Relaxed structures: amorphous Ge35Sb20Te27S18

A learned potential made each cell by melting and quenching, and DFT then relaxed it at 0 K.

A cell of the glass, with its volume free (35 Ge, 18 S, 20 Sb and 27 Te atoms), relaxed in r2SCAN+rVV10:
100
Lattice="14.2218 0 0 0 14.2218 0 0 0 14.2218" pbc="T T T"
S 12.806 4.435 0.031
Ge 1.438 11.003 0.007
Ge 2.413 13.332 0.085
Ge 11.844 9.903 0.328
Ge 11.384 2.682 0.389
S 12.996 7.868 0.417
Ge 6.28 8.868 0.471
S 6.28 12.437 0.58
S 5.421 1.851 0.797
S 4.121 9.891 0.878
Te 9.39 6.094 0.966
Sb 0.366 0.664 1.336
Ge 6.177 3.955 1.285
S 3.96 4.841 1.598
S 0.801 9.988 1.984
Te 8.876 10.565 2.021
Ge 2.796 8.453 2.263
S 6.188 7.601 2.475
Ge 5.356 11.395 2.502
Sb 8.686 0.831 2.68
Ge 0.282 3.147 2.7
Te 3.287 13.272 2.678
Te 12.845 13.002 2.809
Ge 4.646 1.402 2.9
Ge 2.881 3.259 3.007
Sb 10.754 2.774 3.069
Te 13.378 5.611 3.299
Sb 11.406 9.541 3.649
Ge 7.57 8.905 3.656
Te 7.07 4.116 3.758
Ge 8.968 12.611 3.774
Ge 1.176 11.255 4.048
S 3.252 9.792 4.175
Ge 12.378 0.921 4.269
Ge 6.712 1.489 4.472
Te 9.692 7.388 4.515
S 6.904 12.633 4.608
S 0.138 1.954 4.707
Te 2.828 4.711 5.211
Ge 10.542 11.435 5.374
Te 13.729 9.475 5.626
Ge 6.519 9.898 5.673
Sb 13.659 4.747 5.901
Ge 2.877 8.25 5.949
Te 5.577 7.365 6.274
Ge 4.594 11.501 6.297
Te 3.473 0.791 6.414
Sb 8.509 0.521 6.55
Te 10.961 3.353 6.495
Ge 11.296 0.675 6.561
Ge 8.677 10.472 6.728
Sb 4.75 3.267 6.753
Ge 12.564 11.453 7.014
Te 0.348 13.207 7.098
Sb 9.609 6.283 7.441
Sb 12.491 6.898 7.538
S 3.294 9.948 7.554
Ge 8.107 12.502 7.974
S 5.838 12.285 8.332
Sb 14.208 2.8 8.368
Te 2.121 6.147 8.726
Sb 9.447 8.867 8.684
Te 7.83 2.15 8.774
Sb 12.733 0.384 8.882
Sb 4.729 7.87 8.981
Sb 4.444 0.161 9.092
Ge 10.434 2.629 9.233
Ge 3.512 3.983 9.182
Sb 2.473 12.16 9.543
Te 6.68 5.737 9.588
Sb 11.646 10.756 9.585
Sb 13.231 5.248 9.841
Te 7.08 9.418 10.098
Sb 9.724 12.93 10.092
Te 2.003 2.113 10.197
Te 10.292 5.145 10.167
Te 0.615 9.314 10.61
Ge 13.708 11.586 11.292
S 1.091 13.259 11.289
Te 4.987 4.201 11.422
Te 6.377 0.023 11.635
Te 4.266 10.907 11.569
Ge 3.454 7.053 11.855
Ge 7.457 7.117 11.857
Sb 8.456 11.486 12.249
Te 10.477 9.343 12.254
Ge 0.086 3.38 12.517
Ge 2.366 9.287 12.603
Te 9.34 2.606 12.945
S 1.867 5.901 13.133
Ge 4.741 12.988 13.244
Te 12.905 0.95 13.269
Sb 11.501 6.5 13.315
S 5.473 7.12 13.259
Ge 7.733 4.837 13.498
Ge 3.249 4.19 13.621
S 13.492 11.533 13.586
S 1.751 2.527 13.942
Te 10.084 12.986 13.998
Ge 7.889 0.424 14.187

A cell of the glass, with its volume free (35 Ge, 18 S, 20 Sb and 27 Te atoms), relaxed in r2SCAN+rVV10:
100
Lattice="14.3604 0 0 0 14.3604 0 0 0 14.3604" pbc="T T T"
S 8.966 10.77 0.002
Ge 1.648 0.441 0.098
S 14.264 13.35 0.163
S 1.307 7.925 0.255
Ge 4.102 0.115 0.54
Te 12.848 5.354 0.459
Te 6.348 2.685 0.663
Sb 5.434 5.397 0.758
Ge 1.03 5.809 0.91
Te 11.554 1.647 1.518
Te 12.38 10.454 1.655
Te 1.06 2.332 1.857
Te 8.304 6.018 1.928
Ge 0.129 11.985 1.911
Te 2.291 10.586 2.058
Sb 9.36 14.214 2.102
Te 6.47 11.997 2.502
Ge 3.868 12.706 2.461
Ge 7.816 2.016 2.669
Ge 13.57 0.979 3.048
Ge 4.309 5.985 3.201
Te 5.047 8.512 3.196
Ge 7.911 8.344 3.327
Sb 13.2 8.386 3.342
Te 1.713 5.808 3.438
Ge 8.518 4.151 3.785
S 14.227 13.298 3.77
S 10.884 7.736 3.918
Sb 4.022 2.208 3.955
Sb 12.505 4.222 4.01
S 9.532 14.043 4.559
Ge 11.271 12.205 4.81
Te 6.568 1.334 4.972
S 13.356 2.1 4.995
S 10.315 4.166 5.137
Ge 4.586 4.546 5.192
Te 3.662 12.703 5.155
Sb 6.466 12.743 5.37
Ge 6.993 4.754 5.736
Te 13.323 9.947 5.699
Ge 5.698 9.292 5.794
Te 7.717 7.328 5.921
Ge 2.135 9.133 5.881
Te 9.351 10.699 6.247
Sb 2.567 1.118 6.254
Te 13.196 5.732 6.439
Sb 11.2 8.172 6.395
Ge 10.624 1.119 6.474
S 12.243 13.633 6.575
Ge 1.201 6.947 6.822
Ge 2.928 5.135 6.989
S 1.457 3.335 7.095
S 4.098 8.317 7.077
S 7.612 3.949 7.735
S 4.507 1.418 7.755
Te 8.474 0.094 7.872
Sb 1.576 11.006 7.86
Ge 9.523 12.17 8.432
Ge 11.917 12.554 8.544
S 1.088 0.335 8.949
Ge 6.837 5.835 8.959
Ge 13.606 10.866 9.101
Sb 10.907 5.415 9.219
Sb 11.234 2.562 9.398
Ge 1.048 2.657 9.417
Te 4.146 5.174 9.35
Te 0.72 7.272 9.379
Ge 3.585 2.524 9.525
Sb 4.974 12.149 9.489
Te 11.885 8.981 9.719
Sb 3.326 9.772 9.757
Te 7.081 8.905 9.89
S 12.336 14.2 10.04
Sb 13.417 5.298 10.638
Sb 8.646 2.163 10.694
Ge 8.806 11.871 10.717
Ge 1.345 13.912 11.047
Ge 6.591 11.112 11.297
Ge 14.283 11.815 11.262
Ge 3.785 13.591 11.368
Te 4.942 1.602 11.542
Ge 10.32 10.119 11.599
Te 6.797 5.237 11.66
Ge 9.039 14.088 11.764
Sb 10.069 5.98 11.904
Ge 11.456 14.235 12.138
Sb 12.377 2.554 12.157
Te 1.913 10.377 12.22
Ge 7.156 7.812 12.292
S 1.005 1.305 12.434
Sb 2.487 7.378 12.527
Sb 12.663 7.228 12.686
Te 12.139 11.683 12.869
Sb 9.825 3.379 13.116
S 4.213 12.681 13.392
Te 4.897 8.534 13.532
S 7.666 13.947 13.546
Ge 9.444 8.654 13.602
Ge 6.853 11.715 13.843
Te 2.811 4.49 13.864

A cell of the glass, with its volume free (35 Ge, 18 S, 20 Sb and 27 Te atoms), relaxed in r2SCAN+rVV10:
100
Lattice="14.185 0 0 0 14.185 0 0 0 14.185" pbc="T T T"
Sb 12.408 12.891 0.006
Sb 13.582 1.358 0.351
Te 5.432 1.739 0.375
Sb 0.707 11.469 0.549
Te 5.186 11.505 0.842
Te 3.013 7.832 0.95
Ge 7.504 10.312 0.965
S 7.948 4.716 1.174
S 9.552 7.557 1.29
Te 9.333 1.307 1.518
Ge 5.98 6.155 1.552
S 2.324 3.817 1.715
Sb 13.725 7.389 1.979
Ge 3.608 2.023 2.233
Ge 7.459 8.197 2.237
S 13.438 10.007 2.199
Te 9.203 11.796 2.249
Te 2.364 13.918 2.293
Sb 7.087 2.777 2.419
Te 13.417 4.357 2.701
Ge 11.123 7.149 2.862
Ge 13.018 1.039 3.006
S 2.572 10.482 3.285
Ge 10.762 1.811 3.64
Te 12.086 12.804 3.722
S 5.726 5.468 3.758
S 6.223 13.749 3.877
Sb 10.919 4.549 4.06
Ge 3.771 6.731 4.115
Ge 0.532 10.13 4.107
Ge 8.179 12.763 4.437
Ge 8.292 8.843 4.623
Te 10.895 8.925 4.685
Sb 3.871 2.603 4.822
Te 0.253 7.603 4.762
S 5.048 8.763 4.782
Sb 2.308 0.051 5.122
Ge 0.116 1.546 5.082
Ge 4.04 10.966 5.098
Sb 0.665 4.211 5.167
Ge 9.678 0.384 5.385
Ge 5.84 0.98 5.594
Sb 14.011 12.132 5.709
Te 8.029 2.316 6.142
Te 7.819 6.657 6.202
Te 7.774 10.878 6.247
Sb 12.305 4.529 6.696
Te 3.628 6.22 6.88
Ge 5.516 8.235 7.05
Te 2.427 9.988 7.241
Sb 12.903 1.71 7.342
Ge 5.287 4.122 7.27
S 5.346 13.87 7.395
Ge 11.035 13.974 7.398
Sb 11.668 11.277 7.529
S 3.268 2.856 7.764
Te 11.783 7.896 7.811
Ge 3.835 0.857 8.593
Sb 1.415 13.903 8.566
Sb 9.144 7.29 8.733
Sb 0.817 7.324 8.817
S 9.586 0.358 9.07
S 0.405 4.904 9.061
Ge 1.702 11.361 9.36
Te 9.823 4.592 9.473
Ge 13.434 10.868 9.634
S 9.921 10.974 9.6
Te 6.048 5.046 9.836
Ge 7.391 2.577 9.973
Te 3.16 7.471 10.488
Sb 12.806 8.358 10.491
Te 5.457 11.358 10.478
Ge 10.129 12.943 10.528
Te 12.521 2.422 10.606
Ge 3.564 4.15 10.598
Ge 12.944 5.136 10.69
Te 4.803 1.507 10.893
Ge 7.438 9.448 10.876
Sb 0.704 0.772 11.212
Sb 12.785 12.87 11.329
Ge 2.852 10.609 11.571
S 9.788 7.503 11.929
Ge 9.37 5.278 12.092
S 8.031 2.442 12.244
Ge 5.549 13.154 12.56
Te 6.088 7.904 12.714
Te 2.589 13.055 12.734
Te 8.601 13.2 12.662
Te 0.474 9.48 12.779
Ge 2.548 6.496 12.884
Ge 8.566 10.543 12.881
Ge 7.12 4.464 12.977
S 3.895 4.663 12.958
Te 0.249 5.288 13.148
Sb 11.023 2.077 13.211
S 10.795 10.32 13.307
S 11.079 4.534 13.433
Ge 4.26 9.535 13.507
Ge 11.242 8.085 13.634
Ge 2.037 3.171 13.66

A cell of the glass, with its volume free (35 Ge, 18 S, 20 Sb and 27 Te atoms), relaxed in r2SCAN+rVV10:
100
Lattice="14.2342 0 0 0 14.2342 0 0 0 14.2342" pbc="T T T"
Ge 7.447 11.944 0.007
Ge 13.271 10.006 0.149
Ge 6.918 0.175 0.171
Te 13.473 0.762 0.256
S 5.443 10.715 0.284
Te 7.755 3.419 0.521
Te 1.27 11.422 0.479
Ge 12.877 5.107 0.834
Sb 3.34 4.451 1.024
Ge 2.847 9.162 1.371
S 8.822 11.025 1.526
Sb 11.769 2.75 1.63
Ge 1.338 1.335 1.801
Ge 11.647 9.027 1.864
Ge 8.815 5.53 2.03
Sb 7.191 9.124 1.986
S 1.246 7.465 2.066
S 4.112 13.208 2.344
Ge 13.181 7.057 2.357
Te 11.848 13.139 2.564
Te 4.779 7.183 2.854
Te 4.711 3.115 3.139
Te 7.671 0.481 3.246
Ge 0.917 11.456 3.17
Ge 6.474 5.184 3.293
Ge 2.066 13.693 3.261
Te 0.468 3.115 3.549
S 10.01 4.142 3.475
Te 9.225 8.042 3.844
S 2.676 10.147 3.833
Ge 2.631 4.859 3.86
Sb 12.69 10.635 3.879
Ge 5.624 13.317 3.998
Ge 2.034 7.828 4.37
Sb 11.891 0.605 4.821
Sb 13.118 5.967 4.771
Te 6.474 10.869 4.823
Ge 10.363 5.82 5.062
Te 2.349 0.768 5.518
S 6.803 5.135 5.548
Sb 9.062 0.308 5.799
Te 13.922 8.463 5.77
Sb 6.454 7.547 5.851
Ge 4.423 13.611 6.112
Ge 8.502 11.966 6.306
Ge 3.142 4.634 6.427
S 12.942 13.293 6.411
Te 10.555 10.395 6.538
Sb 3.997 10.971 6.71
Te 3.925 7.115 7.263
Te 6.014 0.946 7.413
S 1.05 4.602 7.361
Te 11.966 2.65 7.662
S 11.726 6.656 7.928
Sb 14.095 0.691 7.99
Ge 4.277 2.899 7.986
Sb 9.58 5.381 8.038
Ge 7.928 7.528 8.139
Ge 10.602 0.476 8.538
Te 1.533 12.043 8.506
Ge 9.324 9.462 8.661
Te 6.419 4.175 8.873
Sb 7.98 11.805 8.928
Te 0.684 8.045 9.209
Te 5.303 10.889 9.231
Sb 1.595 5.222 9.665
S 12.329 10.757 9.654
S 9.062 1.701 9.911
Te 2.617 2.139 9.924
Ge 4.879 6.205 9.909
Sb 3.935 13.583 9.904
Ge 12.384 7.201 10.041
S 6.74 7.619 10.076
Sb 12.629 0.437 10.484
Ge 10.931 9.226 10.589
Sb 13.204 4.744 10.867
Te 9.384 5.408 10.961
Ge 10.731 3.032 11.097
Ge 1.266 11.539 11.085
Ge 8.826 13.855 11.138
Ge 13.055 12.138 11.251
Ge 7.091 3.375 11.465
Ge 1.329 9.073 11.58
Te 6.208 0.374 11.672
S 2.957 12.702 12.019
S 5.23 4.638 12.094
S 8.297 11.109 12.244
Sb 5.752 9.444 12.407
Sb 0.901 2.229 12.558
Te 3.329 7.854 12.827
S 13.778 8.436 12.801
Ge 10.128 9.777 13.04
Sb 0.603 5.042 13.211
S 11.916 11.549 13.198
Ge 10.163 2.962 13.655
Te 9.587 0.249 13.766
Te 7.512 7.535 13.751
Te 10.667 6.09 14.073
Sb 3.222 1.782 14.187
Ge 5.799 5.236 14.177

A cell of the glass, with its volume free (35 Ge, 18 S, 20 Sb and 27 Te atoms), relaxed in r2SCAN+rVV10:
100
Lattice="14.3035 0 0 0 14.3035 0 0 0 14.3035" pbc="T T T"
Te 8.12 13.113 0.394
Sb 3.111 0.07 0.632
S 3.013 10.19 0.578
Te 13.924 0.254 0.678
S 1.31 3.626 0.771
S 12.404 4.836 0.941
Ge 11.423 13.892 0.909
Ge 5.013 11.333 1.083
S 7.822 4.798 1.319
Ge 5.503 4.515 1.468
Te 10.814 7.927 1.595
Sb 9.352 10.665 1.559
Sb 9.693 1.517 1.655
S 4.876 6.697 1.766
Te 13.755 10.985 1.839
Te 5.321 0.902 2.141
Sb 7.226 7.296 2.126
Ge 11.733 3.218 2.386
Ge 11.437 12.023 2.505
Sb 13.624 8.286 2.674
Ge 4.053 3.079 3.028
Te 5.771 9.798 3.435
S 0.938 5.21 3.453
Ge 8.227 4.154 3.675
Te 13.591 1.758 3.838
S 10.791 4.825 3.812
Te 2.236 8.497 3.899
Ge 8.008 11.092 3.912
Sb 3.249 12.556 4.047
S 7.432 13.295 4.004
Ge 1.626 3.186 4.374
S 7.486 6.242 4.356
Sb 10.285 0.891 5.029
Ge 11.168 12.544 4.973
S 5.167 3.151 5.109
Sb 10.165 8.402 5.126
Ge 12.788 8.672 5.197
Ge 5.555 13.296 5.241
Ge 1.443 6.394 5.264
Te 2.194 0.233 5.779
Ge 11.927 4.567 5.819
S 13.285 12.644 5.83
Sb 2.428 10.461 5.908
Ge 4.666 1.176 6.061
Ge 12.398 2.107 6.191
Ge 13.489 6.535 6.212
Sb 9.357 10.931 6.248
Ge 8.191 4.062 6.468
Te 5.769 8.256 6.499
Sb 13.937 10.49 6.848
Te 8.305 1.367 7.023
Sb 3.231 5.533 6.995
Te 1.289 3.439 7.181
S 10.28 4.984 7.432
Te 6.092 12.035 7.481
Ge 9.858 7.282 7.551
Ge 4.241 9.951 8.015
S 4.992 1.602 8.22
Ge 7.476 7.49 8.307
Ge 12.879 1.217 8.619
Sb 1.997 7.731 8.614
Te 6.733 4.965 8.652
Sb 13.698 6.432 8.831
Te 2.277 12.599 8.991
S 11.01 14.274 9.036
Ge 13.943 13.17 9.133
Sb 11.568 8.314 9.406
Ge 5.104 13.871 9.354
Ge 9.475 1.603 9.581
Te 7.886 9.432 10.049
Te 12.332 3.43 10.063
Ge 0.683 4.214 10.246
Te 3.367 6.097 10.474
Ge 12.652 11.183 10.585
Te 7.724 14.021 10.559
Te 0.344 9.37 11.218
Sb 8.043 4.401 11.284
S 3.998 9.906 11.316
Te 1.566 1.773 11.487
Te 5.541 2.988 11.498
S 13.882 13.037 11.491
Sb 1.961 11.674 11.702
Te 10.852 6.854 11.805
Ge 5.999 11.102 11.833
S 0.025 5.465 12.281
Sb 13.075 1.604 12.512
Ge 8.718 8.479 12.502
Te 6.824 6.526 12.584
Te 4.541 13.56 12.634
Te 10.926 10.796 12.71
Ge 6.861 0.853 12.884
Ge 10.202 13.565 13.017
Te 9.843 2.202 13.14
Sb 2.596 6.422 13.144
Ge 4.108 8.811 13.437
Ge 4.412 4.281 13.518
Sb 12.461 8.6 13.613
Ge 2.726 2.467 13.76
Ge 13.79 3.852 13.774
S 6.242 9.856 13.872

A cell of the glass, with its volume free (35 Ge, 18 S, 20 Sb and 27 Te atoms), relaxed in r2SCAN+rVV10:
100
Lattice="14.2762 0 0 0 14.2762 0 0 0 14.2762" pbc="T T T"
Ge 1.798 12.505 0.238
Ge 14.013 11.055 0.322
Sb 6.022 12.254 0.304
Ge 12.954 5.187 0.505
S 12.577 12.869 0.485
S 1.101 8.152 0.595
Te 3.597 10.551 0.66
S 4.315 0.442 0.895
Ge 1.009 5.934 0.871
Ge 12.024 2.916 1.331
Te 0.269 1.844 1.469
Te 11.426 7.095 1.501
Sb 6.352 1.738 1.662
Ge 13.726 9.12 1.998
Te 8.883 3.966 2.458
S 5.861 6.865 2.725
S 6.377 12.376 2.809
S 4.951 3.423 2.901
S 2.034 5.527 2.883
Te 9.978 11.001 2.854
Sb 1.417 12.882 2.922
Sb 7.979 8.292 3.097
Ge 2.659 8.799 3.322
Ge 1.025 3.629 3.37
Ge 6.584 4.864 3.37
S 0.991 10.458 3.538
Te 11.605 0.696 3.602
Sb 12.993 12.442 3.949
Ge 6.542 10.451 3.989
S 13.259 4.277 4.097
Ge 8.897 0.588 4.164
Te 11.796 8.869 4.67
Ge 3.68 12.942 4.655
Ge 9.22 12.443 4.905
Te 1.9 1.791 5.003
Te 4.184 10.209 5.195
Ge 9.102 6.776 5.251
Ge 1.207 7.866 5.455
Sb 12.787 2.528 5.862
Sb 10.089 3.821 5.886
Ge 5.327 7.442 5.864
S 7.497 11.303 5.856
Te 5.658 0.474 6.031
Te 6.969 5.166 6.028
Sb 4.209 2.944 6.206
Sb 13.022 6.722 6.168
S 9.348 1.431 6.36
S 2.063 13.157 6.47
Te 2.942 6.205 6.675
Sb 13.756 12.5 6.76
Ge 0.491 9.914 6.903
Ge 10.77 9.52 7.003
Te 10.72 12.107 7.164
Ge 8.839 7.984 7.452
Ge 7.449 1.728 7.825
Te 14.152 4.29 8.032
Te 6.395 8.675 8.199
Ge 3.027 12.19 8.335
Te 12.911 8.624 8.444
S 2.184 10.084 8.449
Ge 5.573 13.039 8.408
Ge 9.979 4.414 8.585
S 8.056 13.923 8.737
Ge 3.534 2.591 8.841
Te 11.887 0.791 8.999
Sb 0.999 1.69 9.121
Ge 12.02 3.374 9.322
S 4.897 0.813 9.612
Sb 10.03 6.888 9.598
Sb 3.627 7.028 9.652
Te 8.515 3.223 10.417
Te 1.649 13.292 10.433
Sb 9.433 0.404 10.642
Sb 4.565 4.395 10.601
S 1.408 6.607 10.7
Sb 7.425 6.627 10.764
Sb 12.813 12.135 10.799
Te 9.991 11.555 10.969
Ge 6.857 9.265 11.342
Te 5.464 11.961 11.309
Ge 3.952 14.136 11.524
Ge 0.674 2.793 11.554
Ge 12.636 3.577 11.636
Ge 2.166 4.743 11.742
Ge 3.222 10.424 12.167
Sb 12.783 6.107 12.285
Te 4.62 8.059 12.291
Te 13.612 9.895 12.252
Ge 13.264 13.964 12.893
Te 11.443 1.699 13.094
Sb 10.438 7.611 13.18
Ge 1.188 1.042 13.26
Ge 3.677 1.679 13.308
Te 8.04 6.156 13.568
S 6.446 2.972 13.83
Ge 8.706 3.546 13.937
S 2.683 5.065 13.922
Sb 9.847 11.484 13.988
Te 7.511 9.747 14.097
Te 8.56 13.975 14.074
